Relaxed structures from a DFT study of the etch step (*N)3SiF + HF(g) + NH3(g) → (*N)2SiF2 + *NH + NH3(g) (HF breaking the Si-N back bond, with NH3 as the proton's relay) on amorphous Si3N4 with 4.3 F and 4.3 NH per nm²

They can include metastable forms, forms that only their symmetry keeps from distorting, and reference structures, such as a clean host or a free molecule. Many lattices were held, and may come from another functional. Learned potentials proposed many of the starting structures, and made any amorphous part.

A slab (6 F, 22 H, 42 N and 31 Si atoms), relaxed in r2SCAN+rVV10 with the first 39 atoms held:
101
Lattice="10.7284 0 0 0.5929 10.8538 0 0 0 25" pbc="T T F"
H 2.188 4.547 6
H 5.754 2.33 6.18
H 10.494 4.261 6.169
H 3.997 7.335 6.398
H 6.981 8.052 6.418
H 3.483 2.948 6.589
H 6.258 10.457 6.727
H 5.228 4.859 6.786
Si 1.007 4.577 6.898
H 1.956 8.568 7.009
H 10.335 1.802 7.179
N 3.734 6.919 7.282
Si 5.192 1.868 7.478
N 3.711 2.662 7.536
N 8.811 6.255 7.483
H 2.967 10.382 7.474
N 5.474 0.144 7.553
H 8.732 0.884 7.606
H 11.187 8.916 7.608
N 0.959 6.191 7.706
Si 7.428 7.49 7.714
N 8.138 0.096 7.828
Si 4.791 5.75 7.882
Si 2.231 7.385 7.867
N 10.335 8.554 8.019
N 1.193 3.546 8.275
Si 10.277 6.88 8.401
N 3.258 10.443 8.433
Si 10.619 2.415 8.501
N 6.178 6.616 8.522
Si 6.697 0.455 8.707
N 6.376 2.136 8.839
Si 2.889 3.427 8.774
Si 9.291 9.658 8.783
Si 8.696 4.95 8.914
N 7.897 8.588 8.904
N 9.094 3.269 8.985
N 3.942 4.813 9.137
N 2.371 7.853 9.543
Si 2.263 0.803 9.612
N 0.542 1.139 9.58
Si 3.47 9.271 9.653
Si 7.496 3.032 9.812
N 9.791 5.963 9.792
N 7.27 4.737 9.891
N 3.086 2.273 9.998
Si 6.634 8.908 10.037
N 4.973 8.654 10.054
Si 6.416 6.201 10.216
N 7.114 10.526 10.339
N 9.683 10.49 10.325
Si 3.915 5.113 10.825
N 3.41 10.58 10.803
Si 10.575 0.209 10.94
Si 1.942 7.101 11.11
N 7.074 7.575 11.061
N 5.005 6.305 11.239
N 2.282 5.356 11.266
N 7.788 2.43 11.419
Si 10.003 5.774 11.462
Si 8.436 10.333 11.492
Si 3.65 2.469 11.621
N 4.642 3.814 11.638
N 11.083 7.073 11.745
Si 4.642 7.952 11.657
N 10.479 4.13 11.835
N 1.009 9.7 11.78
N 2.995 7.979 12.148
N 4.726 1.266 12.207
Si 9.423 2.762 12.215
N 10.464 1.375 12.266
Si 1.422 4.275 12.332
Si 4.311 10.711 12.276
Si 10.639 8.588 12.432
N 8.938 8.882 12.379
Si 6.428 1.755 12.453
N 8.698 6.038 12.545
Si 7.91 7.527 12.509
N 2.202 2.748 12.553
H 4.962 4.11 12.556
N 5.236 9.28 12.658
N 7.33 0.372 12.914
Si 1.283 1.426 13.166
Si 2.231 9.228 13.244
N 2.305 0.055 13.318
H 8.647 5.433 13.355
H 7.415 10.539 13.473
F 6.302 2.783 13.67
F 8.971 3.012 13.737
H 5.18 9.073 13.656
F 1.38 4.96 13.779
F 7.043 7.585 13.854
N 0.673 8.76 13.993
H 8.681 0.303 14.247
F 0.777 1.835 14.646
F 3.127 8.745 14.56
H 0.74 8.005 14.67
H 10.554 10.06 14.662
N 9.373 0.064 14.992
H 9.997 0.866 15.121
H 9.485 10.708 15.861

A slab (6 F, 22 H, 42 N and 31 Si atoms), relaxed in r2SCAN+rVV10 with the first 39 atoms held:
101
Lattice="10.7284 0 0 0.5929 10.8538 0 0 0 25" pbc="T T F"
H 2.188 4.547 6
H 5.754 2.33 6.18
H 10.494 4.261 6.169
H 3.997 7.335 6.398
H 6.981 8.052 6.418
H 3.483 2.948 6.589
H 6.258 10.457 6.727
H 5.228 4.859 6.786
Si 1.007 4.577 6.898
H 1.956 8.568 7.009
H 10.335 1.802 7.179
N 3.734 6.919 7.282
Si 5.192 1.868 7.478
N 3.711 2.662 7.536
N 8.811 6.255 7.483
H 2.967 10.382 7.474
N 5.474 0.144 7.553
H 8.732 0.884 7.606
H 11.187 8.916 7.608
N 0.959 6.191 7.706
Si 7.428 7.49 7.714
N 8.138 0.096 7.828
Si 4.791 5.75 7.882
Si 2.231 7.385 7.867
N 10.335 8.554 8.019
N 1.193 3.546 8.275
Si 10.277 6.88 8.401
N 3.258 10.443 8.433
Si 10.619 2.415 8.501
N 6.178 6.616 8.522
Si 6.697 0.455 8.707
N 6.376 2.136 8.839
Si 2.889 3.427 8.774
Si 9.291 9.658 8.783
Si 8.696 4.95 8.914
N 7.897 8.588 8.904
N 9.094 3.269 8.985
N 3.942 4.813 9.137
N 2.371 7.853 9.543
Si 2.271 0.797 9.626
N 0.542 1.166 9.651
Si 3.473 9.266 9.656
Si 7.491 3.039 9.804
N 9.795 5.957 9.785
N 7.269 4.741 9.88
N 3.103 2.263 9.983
N 4.978 8.651 10.047
Si 6.638 8.91 10.04
Si 6.422 6.205 10.214
N 7.127 10.525 10.336
N 9.689 10.468 10.334
Si 3.924 5.111 10.825
N 3.407 10.572 10.814
Si 10.578 0.169 10.949
Si 1.947 7.1 11.114
N 7.088 7.572 11.058
N 5.014 6.302 11.238
N 2.288 5.35 11.264
N 7.78 2.466 11.418
Si 10.012 5.779 11.45
Si 8.439 10.298 11.511
Si 3.675 2.457 11.597
N 4.652 3.81 11.63
N 11.085 7.076 11.724
Si 4.651 7.948 11.655
N 10.486 4.113 11.806
N 1 9.719 11.853
N 3.007 7.98 12.141
N 4.734 1.257 12.194
Si 9.367 2.836 12.229
Si 1.428 4.263 12.316
Si 4.33 10.696 12.28
N 10.41 1.358 12.393
N 8.953 8.861 12.413
Si 6.435 1.739 12.458
N 2.207 2.729 12.505
H 4.984 4.095 12.546
N 8.703 6.017 12.533
Si 7.916 7.512 12.514
Si 10.661 8.567 12.507
N 5.261 9.271 12.638
N 7.379 0.396 12.867
H 9.929 0.812 13.205
Si 1.389 1.44 13.26
Si 2.259 9.186 13.304
N 2.345 0.037 13.353
H 8.682 5.44 13.365
H 5.267 9.076 13.639
F 6.294 2.763 13.674
F 8.937 3.107 13.742
H 7.745 10.661 13.659
F 1.372 4.92 13.769
F 7.029 7.539 13.843
N 0.758 8.63 14.008
F 3.219 8.727 14.572
F 0.903 1.939 14.686
H 0.819 7.886 14.692
N 9.517 0.237 14.831
H 9.612 10.209 14.819
H 8.924 0.957 15.234
H 10.311 0.102 15.448

A slab (6 F, 22 H, 42 N and 31 Si atoms), relaxed in r2SCAN+rVV10 with the first 39 atoms held:
101
Lattice="10.7284 0 0 0.5929 10.8538 0 0 0 25" pbc="T T F"
H 2.188 4.547 6
H 5.754 2.33 6.18
H 10.494 4.261 6.169
H 3.997 7.335 6.398
H 6.981 8.052 6.418
H 3.483 2.948 6.589
H 6.258 10.457 6.727
H 5.228 4.859 6.786
Si 1.007 4.577 6.898
H 1.956 8.568 7.009
H 10.335 1.802 7.179
N 3.734 6.919 7.282
Si 5.192 1.868 7.478
N 3.711 2.662 7.536
N 8.811 6.255 7.483
H 2.967 10.382 7.474
N 5.474 0.144 7.553
H 8.732 0.884 7.606
H 11.187 8.916 7.608
N 0.959 6.191 7.706
Si 7.428 7.49 7.714
N 8.138 0.096 7.828
Si 4.791 5.75 7.882
Si 2.231 7.385 7.867
N 10.335 8.554 8.019
N 1.193 3.546 8.275
Si 10.277 6.88 8.401
N 3.258 10.443 8.433
Si 10.619 2.415 8.501
N 6.178 6.616 8.522
Si 6.697 0.455 8.707
N 6.376 2.136 8.839
Si 2.889 3.427 8.774
Si 9.291 9.658 8.783
Si 8.696 4.95 8.914
N 7.897 8.588 8.904
N 9.094 3.269 8.985
N 3.942 4.813 9.137
N 2.371 7.853 9.543
Si 2.287 0.8 9.625
N 0.555 1.164 9.632
Si 3.478 9.265 9.655
Si 7.486 3.044 9.803
N 9.797 5.961 9.788
N 7.266 4.743 9.871
N 3.103 2.271 9.995
N 4.98 8.643 10.046
Si 6.64 8.909 10.046
Si 6.418 6.203 10.211
N 7.128 10.526 10.345
N 9.684 10.472 10.317
Si 3.923 5.102 10.828
N 3.429 10.575 10.81
Si 10.585 0.154 10.895
Si 1.955 7.094 11.117
N 7.082 7.565 11.059
N 5.012 6.295 11.237
N 2.289 5.34 11.269
N 7.778 2.491 11.416
Si 10.023 5.778 11.451
Si 8.443 10.295 11.516
Si 3.686 2.446 11.615
N 4.645 3.808 11.643
N 11.1 7.069 11.747
Si 4.655 7.94 11.656
N 10.496 4.109 11.798
N 1.013 9.718 11.808
N 3.01 7.976 12.147
N 4.76 1.25 12.205
Si 9.357 2.852 12.209
N 10.408 1.354 12.343
Si 1.433 4.25 12.323
Si 4.357 10.689 12.276
N 8.969 8.84 12.366
Si 6.476 1.714 12.486
N 2.203 2.707 12.531
H 5.007 4.091 12.548
N 8.707 6.005 12.527
Si 7.928 7.505 12.502
Si 10.669 8.581 12.482
N 5.275 9.26 12.626
N 7.453 0.392 12.875
H 9.848 0.79 13.002
N 2.365 0.021 13.343
Si 1.384 1.402 13.262
Si 2.274 9.19 13.308
H 8.692 5.437 13.365
H 5.355 9.088 13.626
F 6.319 2.749 13.689
F 8.961 3.085 13.734
F 1.371 4.903 13.778
F 7.058 7.537 13.846
H 8.102 10.777 13.808
N 0.729 8.732 14.002
F 3.203 8.707 14.583
F 0.778 1.779 14.675
H 0.759 8.033 14.735
H 9.532 9.674 15.222
N 8.57 9.964 15.392
H 8.025 9.12 15.54
H 8.559 10.488 16.261

A slab (6 F, 22 H, 42 N and 31 Si atoms), relaxed in r2SCAN+rVV10 with the first 39 atoms held:
101
Lattice="10.7284 0 0 0.5929 10.8538 0 0 0 25" pbc="T T F"
H 2.188 4.547 6
H 5.754 2.33 6.18
H 10.494 4.261 6.169
H 3.997 7.335 6.398
H 6.981 8.052 6.418
H 3.483 2.948 6.589
H 6.258 10.457 6.727
H 5.228 4.859 6.786
Si 1.007 4.577 6.898
H 1.956 8.568 7.009
H 10.335 1.802 7.179
N 3.734 6.919 7.282
Si 5.192 1.868 7.478
N 3.711 2.662 7.536
N 8.811 6.255 7.483
H 2.967 10.382 7.474
N 5.474 0.144 7.553
H 8.732 0.884 7.606
H 11.187 8.916 7.608
N 0.959 6.191 7.706
Si 7.428 7.49 7.714
N 8.138 0.096 7.828
Si 4.791 5.75 7.882
Si 2.231 7.385 7.867
N 10.335 8.554 8.019
N 1.193 3.546 8.275
Si 10.277 6.88 8.401
N 3.258 10.443 8.433
Si 10.619 2.415 8.501
N 6.178 6.616 8.522
Si 6.697 0.455 8.707
N 6.376 2.136 8.839
Si 2.889 3.427 8.774
Si 9.291 9.658 8.783
Si 8.696 4.95 8.914
N 7.897 8.588 8.904
N 9.094 3.269 8.985
N 3.942 4.813 9.137
N 2.371 7.853 9.543
Si 2.235 0.774 9.63
N 0.535 1.16 9.626
Si 3.494 9.248 9.636
Si 7.464 3.055 9.812
N 9.806 5.959 9.789
N 7.269 4.751 9.857
N 3.076 2.249 9.978
N 4.995 8.623 10.031
Si 6.657 8.911 10.056
Si 6.444 6.208 10.206
N 9.697 10.431 10.325
N 7.107 10.547 10.361
Si 3.95 5.098 10.824
N 3.45 10.557 10.801
Si 10.546 0.238 10.988
Si 1.984 7.098 11.137
N 7.12 7.558 11.051
N 5.045 6.275 11.247
N 2.336 5.328 11.346
N 7.685 2.564 11.449
Si 3.697 2.488 11.522
N 4.763 3.765 11.516
Si 10.066 5.793 11.454
Si 8.455 10.325 11.533
Si 4.679 7.909 11.638
N 0.396 7.11 11.735
N 10.533 4.13 11.823
N 1.056 9.803 11.9
N 10.19 1.41 12.21
Si 9.338 2.871 12.212
N 3.045 7.999 12.151
Si 4.409 10.574 12.208
N 4.598 1.3 12.434
H 5.098 4.043 12.437
Si 1.452 4.221 12.401
N 8.985 8.871 12.396
Si 6.504 1.78 12.549
N 8.746 6.021 12.527
Si 7.963 7.517 12.502
Si 10.696 8.625 12.496
N 2.386 2.763 12.645
N 5.391 9.211 12.557
N 7.351 0.386 12.889
H 10.156 0.952 13.116
Si 2.285 9.208 13.348
H 8.748 5.463 13.372
N 3.209 10.783 13.457
H 5.472 9.076 13.563
Si 2.933 1.533 13.691
F 8.93 3.166 13.733
F 6.27 2.764 13.779
F 7.086 7.531 13.846
H 8.085 10.809 13.832
F 1.364 4.865 13.859
N 0.745 8.712 14.031
F 3.182 8.619 14.612
H 0.789 7.967 14.718
F 3.238 2.034 15.143
H 9.587 9.684 15.157
N 8.633 9.972 15.377
H 8.09 9.121 15.489
H 8.653 10.438 16.277

A slab (6 F, 22 H, 42 N and 31 Si atoms), relaxed in r2SCAN+rVV10 with the first 39 atoms held:
101
Lattice="10.7284 0 0 0.5929 10.8538 0 0 0 25" pbc="T T F"
H 2.188 4.547 6
H 5.754 2.33 6.18
H 10.494 4.261 6.169
H 3.997 7.335 6.398
H 6.981 8.052 6.418
H 3.483 2.948 6.589
H 6.258 10.457 6.727
H 5.228 4.859 6.786
Si 1.007 4.577 6.898
H 1.956 8.568 7.009
H 10.335 1.802 7.179
N 3.734 6.919 7.282
Si 5.192 1.868 7.478
N 3.711 2.662 7.536
N 8.811 6.255 7.483
H 2.967 10.382 7.474
N 5.474 0.144 7.553
H 8.732 0.884 7.606
H 11.187 8.916 7.608
N 0.959 6.191 7.706
Si 7.428 7.49 7.714
N 8.138 0.096 7.828
Si 4.791 5.75 7.882
Si 2.231 7.385 7.867
N 10.335 8.554 8.019
N 1.193 3.546 8.275
Si 10.277 6.88 8.401
N 3.258 10.443 8.433
Si 10.619 2.415 8.501
N 6.178 6.616 8.522
Si 6.697 0.455 8.707
N 6.376 2.136 8.839
Si 2.889 3.427 8.774
Si 9.291 9.658 8.783
Si 8.696 4.95 8.914
N 7.897 8.588 8.904
N 9.094 3.269 8.985
N 3.942 4.813 9.137
N 2.371 7.853 9.543
Si 2.283 0.798 9.626
N 0.55 1.161 9.636
Si 3.48 9.263 9.654
Si 7.486 3.046 9.801
N 9.797 5.96 9.788
N 7.266 4.745 9.868
N 3.099 2.27 9.994
N 4.981 8.641 10.041
Si 6.64 8.91 10.047
Si 6.422 6.206 10.211
N 7.128 10.528 10.349
N 9.683 10.457 10.321
Si 3.927 5.102 10.828
N 3.427 10.573 10.81
Si 10.58 0.148 10.902
Si 1.957 7.091 11.114
N 7.086 7.568 11.062
N 5.016 6.293 11.237
N 2.292 5.337 11.269
N 7.775 2.507 11.418
Si 10.021 5.779 11.452
Si 8.44 10.276 11.523
Si 3.681 2.447 11.611
N 4.645 3.806 11.644
N 11.103 7.065 11.745
Si 4.659 7.938 11.653
N 10.494 4.11 11.8
N 1.011 9.72 11.825
N 3.014 7.971 12.143
N 4.755 1.252 12.196
Si 9.354 2.855 12.207
N 10.401 1.353 12.347
Si 1.431 4.251 12.322
Si 4.357 10.688 12.274
N 8.977 8.834 12.384
Si 6.465 1.714 12.474
N 2.199 2.707 12.53
H 5.005 4.09 12.55
N 8.706 6.004 12.529
Si 7.926 7.505 12.513
Si 10.675 8.571 12.491
N 5.275 9.261 12.617
N 7.399 0.364 12.859
H 9.855 0.794 13.025
N 2.367 0.019 13.344
Si 1.384 1.398 13.255
Si 2.288 9.179 13.307
H 8.693 5.436 13.367
H 5.4 9.097 13.613
F 6.324 2.732 13.693
F 8.961 3.074 13.737
H 7.819 0.174 13.79
F 1.371 4.901 13.778
F 7.04 7.532 13.84
N 0.755 8.695 14.006
F 3.222 8.704 14.579
F 0.781 1.773 14.674
H 0.795 7.975 14.719
H 10.314 10.165 15.105
N 8.996 0.015 15.262
H 9.447 0.839 15.648
H 8.973 10.506 15.982

A slab (6 F, 22 H, 42 N and 31 Si atoms), relaxed in r2SCAN+rVV10 with the first 39 atoms held:
101
Lattice="10.7284 0 0 0.5929 10.8538 0 0 0 25" pbc="T T F"
H 2.188 4.547 6
H 5.754 2.33 6.18
H 10.494 4.261 6.169
H 3.997 7.335 6.398
H 6.981 8.052 6.418
H 3.483 2.948 6.589
H 6.258 10.457 6.727
H 5.228 4.859 6.786
Si 1.007 4.577 6.898
H 1.956 8.568 7.009
H 10.335 1.802 7.179
N 3.734 6.919 7.282
Si 5.192 1.868 7.478
N 3.711 2.662 7.536
N 8.811 6.255 7.483
H 2.967 10.382 7.474
N 5.474 0.144 7.553
H 8.732 0.884 7.606
H 11.187 8.916 7.608
N 0.959 6.191 7.706
Si 7.428 7.49 7.714
N 8.138 0.096 7.828
Si 4.791 5.75 7.882
Si 2.231 7.385 7.867
N 10.335 8.554 8.019
N 1.193 3.546 8.275
Si 10.277 6.88 8.401
N 3.258 10.443 8.433
Si 10.619 2.415 8.501
N 6.178 6.616 8.522
Si 6.697 0.455 8.707
N 6.376 2.136 8.839
Si 2.889 3.427 8.774
Si 9.291 9.658 8.783
Si 8.696 4.95 8.914
N 7.897 8.588 8.904
N 9.094 3.269 8.985
N 3.942 4.813 9.137
N 2.371 7.853 9.543
Si 2.257 0.786 9.644
N 0.538 1.161 9.598
Si 3.499 9.255 9.633
Si 7.464 3.056 9.805
N 9.806 5.965 9.793
N 7.266 4.754 9.851
N 3.067 2.27 10.005
N 4.998 8.627 10.014
Si 6.66 8.911 10.048
Si 6.437 6.205 10.204
N 9.663 10.433 10.303
N 7.115 10.53 10.349
Si 3.943 5.083 10.833
N 3.447 10.55 10.829
Si 10.483 0.294 10.901
Si 1.997 7.064 11.133
N 7.11 7.558 11.058
N 5.028 6.283 11.236
N 2.324 5.315 11.343
N 7.688 2.58 11.432
Si 10.07 5.778 11.453
Si 8.44 10.309 11.528
Si 3.706 2.439 11.595
N 4.694 3.785 11.603
Si 4.711 7.927 11.62
N 0.987 9.811 11.743
N 10.525 4.116 11.806
N 0.41 7.095 11.75
N 3.059 8.024 12.148
N 4.801 1.255 12.158
N 10.151 1.402 12.165
Si 9.312 2.873 12.191
Si 4.513 10.651 12.214
Si 1.446 4.159 12.378
N 9.006 8.853 12.405
Si 6.481 1.751 12.483
H 5.042 4.06 12.517
N 8.755 6.015 12.529
Si 7.967 7.505 12.504
Si 10.696 8.603 12.475
N 5.411 9.219 12.541
N 2.311 2.654 12.634
N 7.344 0.357 12.869
Si 2.212 9.426 12.899
H 10.073 0.94 13.067
H 8.73 5.436 13.36
N 3.232 10.732 13.438
H 5.651 9.103 13.519
F 6.298 2.721 13.737
F 8.937 3.154 13.722
H 7.863 0.231 13.761
F 1.372 4.816 13.837
F 7.082 7.527 13.84
Si 2.238 1.484 13.912
N 0.951 8.786 13.924
F 0.827 1.521 14.639
H 1.112 8.015 14.562
F 3.274 1.916 15.029
H 10.392 10.268 15.092
N 9.002 0.031 15.248
H 9.357 0.89 15.656
H 9.005 10.443 15.945

A slab (6 F, 22 H, 42 N and 31 Si atoms), relaxed in r2SCAN+rVV10 with the first 39 atoms held:
101
Lattice="10.7284 0 0 0.5929 10.8538 0 0 0 25" pbc="T T F"
H 2.188 4.547 6
H 5.754 2.33 6.18
H 10.494 4.261 6.169
H 3.997 7.335 6.398
H 6.981 8.052 6.418
H 3.483 2.948 6.589
H 6.258 10.457 6.727
H 5.228 4.859 6.786
Si 1.007 4.577 6.898
H 1.956 8.568 7.009
H 10.335 1.802 7.179
N 3.734 6.919 7.282
Si 5.192 1.868 7.478
N 3.711 2.662 7.536
N 8.811 6.255 7.483
H 2.967 10.382 7.474
N 5.474 0.144 7.553
H 8.732 0.884 7.606
H 11.187 8.916 7.608
N 0.959 6.191 7.706
Si 7.428 7.49 7.714
N 8.138 0.096 7.828
Si 4.791 5.75 7.882
Si 2.231 7.385 7.867
N 10.335 8.554 8.019
N 1.193 3.546 8.275
Si 10.277 6.88 8.401
N 3.258 10.443 8.433
Si 10.619 2.415 8.501
N 6.178 6.616 8.522
Si 6.697 0.455 8.707
N 6.376 2.136 8.839
Si 2.889 3.427 8.774
Si 9.291 9.658 8.783
Si 8.696 4.95 8.914
N 7.897 8.588 8.904
N 9.094 3.269 8.985
N 3.942 4.813 9.137
N 2.371 7.853 9.543
Si 2.266 0.797 9.617
N 0.542 1.139 9.562
Si 3.485 9.26 9.636
Si 7.494 3.034 9.816
N 9.796 5.96 9.791
N 7.269 4.74 9.883
N 3.083 2.268 10.003
N 4.979 8.635 10.023
Si 6.638 8.918 10.036
Si 6.419 6.2 10.211
N 7.102 10.532 10.342
N 9.641 10.516 10.315
Si 3.925 5.101 10.825
N 3.423 10.565 10.811
Si 10.522 0.257 10.891
Si 1.957 7.077 11.111
N 7.055 7.58 11.067
N 5.009 6.293 11.242
N 2.298 5.344 11.282
N 7.788 2.455 11.424
Si 10.02 5.757 11.458
Si 8.424 10.331 11.522
Si 3.66 2.457 11.627
N 4.646 3.804 11.633
Si 4.698 7.948 11.643
N 0.959 9.685 11.623
N 11.098 7.06 11.745
N 10.5 4.113 11.826
N 3.03 8.002 12.146
N 4.745 1.273 12.231
Si 9.422 2.752 12.233
N 10.48 1.366 12.252
Si 1.43 4.248 12.341
Si 4.384 10.701 12.259
Si 10.632 8.573 12.443
N 8.949 8.854 12.37
Si 6.473 1.739 12.487
H 5.011 4.095 12.533
N 8.708 6.02 12.53
Si 7.916 7.506 12.507
N 2.214 2.714 12.571
N 5.275 9.276 12.61
N 7.39 0.387 12.898
Si 2.13 9.362 12.86
Si 1.265 1.401 13.191
H 8.635 5.402 13.328
N 2.93 10.848 13.317
H 5.652 9.226 13.557
F 6.291 2.774 13.697
F 8.984 3.06 13.735
H 7.79 10.705 13.742
F 1.406 4.935 13.787
F 7.014 7.531 13.822
N 0.86 8.791 13.881
H 0.959 8.098 14.61
F 0.827 1.773 14.671
F 6.376 10.212 15.086
H 4.43 1.991 15.185
H 3.274 0.839 15.344
H 5.13 0.117 15.383
N 4.187 1.139 15.682
H 4.109 1.363 16.668

A slab (6 F, 22 H, 42 N and 31 Si atoms), relaxed in r2SCAN+rVV10 with the first 39 atoms held:
101
Lattice="10.7284 0 0 0.5929 10.8538 0 0 0 25" pbc="T T F"
H 2.188 4.547 6
H 5.754 2.33 6.18
H 10.494 4.261 6.169
H 3.997 7.335 6.398
H 6.981 8.052 6.418
H 3.483 2.948 6.589
H 6.258 10.457 6.727
H 5.228 4.859 6.786
Si 1.007 4.577 6.898
H 1.956 8.568 7.009
H 10.335 1.802 7.179
N 3.734 6.919 7.282
Si 5.192 1.868 7.478
N 3.711 2.662 7.536
N 8.811 6.255 7.483
H 2.967 10.382 7.474
N 5.474 0.144 7.553
H 8.732 0.884 7.606
H 11.187 8.916 7.608
N 0.959 6.191 7.706
Si 7.428 7.49 7.714
N 8.138 0.096 7.828
Si 4.791 5.75 7.882
Si 2.231 7.385 7.867
N 10.335 8.554 8.019
N 1.193 3.546 8.275
Si 10.277 6.88 8.401
N 3.258 10.443 8.433
Si 10.619 2.415 8.501
N 6.178 6.616 8.522
Si 6.697 0.455 8.707
N 6.376 2.136 8.839
Si 2.889 3.427 8.774
Si 9.291 9.658 8.783
Si 8.696 4.95 8.914
N 7.897 8.588 8.904
N 9.094 3.269 8.985
N 3.942 4.813 9.137
N 2.371 7.853 9.543
Si 2.267 0.796 9.619
N 0.543 1.139 9.562
Si 3.486 9.262 9.638
Si 7.495 3.032 9.818
N 9.797 5.959 9.792
N 7.269 4.739 9.883
N 3.081 2.269 10.001
N 4.98 8.634 10.023
Si 6.639 8.916 10.038
Si 6.42 6.199 10.211
N 7.103 10.531 10.343
N 9.642 10.518 10.315
Si 3.924 5.103 10.825
N 3.43 10.566 10.812
Si 10.524 0.257 10.891
Si 1.955 7.077 11.111
N 7.061 7.576 11.064
N 5.01 6.294 11.242
N 2.297 5.344 11.282
N 7.789 2.452 11.426
Si 10.019 5.756 11.46
Si 8.424 10.333 11.521
Si 3.665 2.456 11.619
N 4.645 3.806 11.63
Si 4.691 7.947 11.639
N 0.96 9.683 11.619
N 11.096 7.059 11.748
N 10.5 4.113 11.834
N 3.027 7.999 12.147
N 4.75 1.275 12.216
Si 9.421 2.749 12.237
N 10.483 1.365 12.254
Si 1.433 4.246 12.342
Si 4.39 10.704 12.271
Si 10.632 8.574 12.442
N 8.95 8.857 12.371
Si 6.469 1.739 12.494
H 5.021 4.093 12.527
N 8.707 6.021 12.533
Si 7.917 7.508 12.505
N 2.221 2.713 12.573
N 5.279 9.269 12.605
N 7.396 0.391 12.899
Si 2.131 9.365 12.858
Si 1.272 1.396 13.188
H 8.636 5.405 13.333
N 2.929 10.847 13.312
H 5.576 9.202 13.575
F 6.291 2.789 13.689
F 8.981 3.052 13.74
H 7.799 10.711 13.741
F 1.419 4.926 13.792
F 7.024 7.546 13.829
N 0.859 8.796 13.88
H 0.96 8.106 14.612
F 0.835 1.78 14.671
H 3.948 2.405 14.914
F 5.959 10.681 14.959
H 4.764 0.61 15.282
N 3.932 1.713 15.658
H 2.963 1.431 15.778
H 4.24 2.171 16.508

A slab (6 F, 22 H, 42 N and 31 Si atoms), relaxed in r2SCAN+rVV10 with the first 39 atoms held:
101
Lattice="10.7284 0 0 0.5929 10.8538 0 0 0 25" pbc="T T F"
H 2.188 4.547 6
H 5.754 2.33 6.18
H 10.494 4.261 6.169
H 3.997 7.335 6.398
H 6.981 8.052 6.418
H 3.483 2.948 6.589
H 6.258 10.457 6.727
H 5.228 4.859 6.786
Si 1.007 4.577 6.898
H 1.956 8.568 7.009
H 10.335 1.802 7.179
N 3.734 6.919 7.282
Si 5.192 1.868 7.478
N 3.711 2.662 7.536
N 8.811 6.255 7.483
H 2.967 10.382 7.474
N 5.474 0.144 7.553
H 8.732 0.884 7.606
H 11.187 8.916 7.608
N 0.959 6.191 7.706
Si 7.428 7.49 7.714
N 8.138 0.096 7.828
Si 4.791 5.75 7.882
Si 2.231 7.385 7.867
N 10.335 8.554 8.019
N 1.193 3.546 8.275
Si 10.277 6.88 8.401
N 3.258 10.443 8.433
Si 10.619 2.415 8.501
N 6.178 6.616 8.522
Si 6.697 0.455 8.707
N 6.376 2.136 8.839
Si 2.889 3.427 8.774
Si 9.291 9.658 8.783
Si 8.696 4.95 8.914
N 7.897 8.588 8.904
N 9.094 3.269 8.985
N 3.942 4.813 9.137
N 2.371 7.853 9.543
Si 2.259 0.802 9.616
N 0.537 1.133 9.583
Si 3.475 9.272 9.648
Si 7.494 3.033 9.813
N 9.791 5.964 9.792
N 7.271 4.74 9.89
N 3.084 2.271 9.998
Si 6.639 8.912 10.041
N 4.976 8.656 10.052
Si 6.415 6.202 10.213
N 7.126 10.529 10.34
N 9.699 10.453 10.343
Si 3.918 5.109 10.825
N 3.396 10.572 10.808
Si 10.571 0.222 10.961
Si 1.947 7.085 11.096
N 7.072 7.573 11.062
N 5.003 6.305 11.237
N 2.282 5.351 11.258
N 7.784 2.433 11.413
Si 10 5.763 11.459
Si 8.436 10.335 11.512
Si 3.652 2.469 11.624
N 4.644 3.814 11.635
N 11.085 7.072 11.729
Si 4.645 7.951 11.653
N 10.482 4.128 11.829
N 0.988 9.717 11.864
N 2.988 7.973 12.138
N 4.73 1.266 12.203
Si 9.415 2.761 12.223
N 10.472 1.391 12.267
Si 1.421 4.269 12.329
Si 4.317 10.718 12.276
Si 10.604 8.567 12.396
N 8.924 8.868 12.395
Si 6.44 1.745 12.468
Si 7.894 7.514 12.517
N 2.206 2.75 12.555
H 4.975 4.103 12.551
N 8.708 6.039 12.553
N 5.227 9.278 12.648
N 7.376 0.395 12.901
Si 1.275 1.439 13.193
Si 2.254 9.237 13.202
N 2.305 0.059 13.317
H 8.614 5.398 13.331
H 5.246 9.088 13.648
F 6.291 2.784 13.671
F 8.957 3.06 13.727
H 7.708 10.632 13.661
F 1.382 4.985 13.763
F 7.009 7.556 13.847
N 0.671 8.595 14.006
H 0.811 7.745 14.547
F 3.095 8.753 14.548
H 10.982 9.353 14.627
H 9.169 0.485 14.683
F 0.793 1.866 14.654
N 10.158 10.74 15.405
H 10.203 0.474 15.932
H 9.4 10.483 16.029
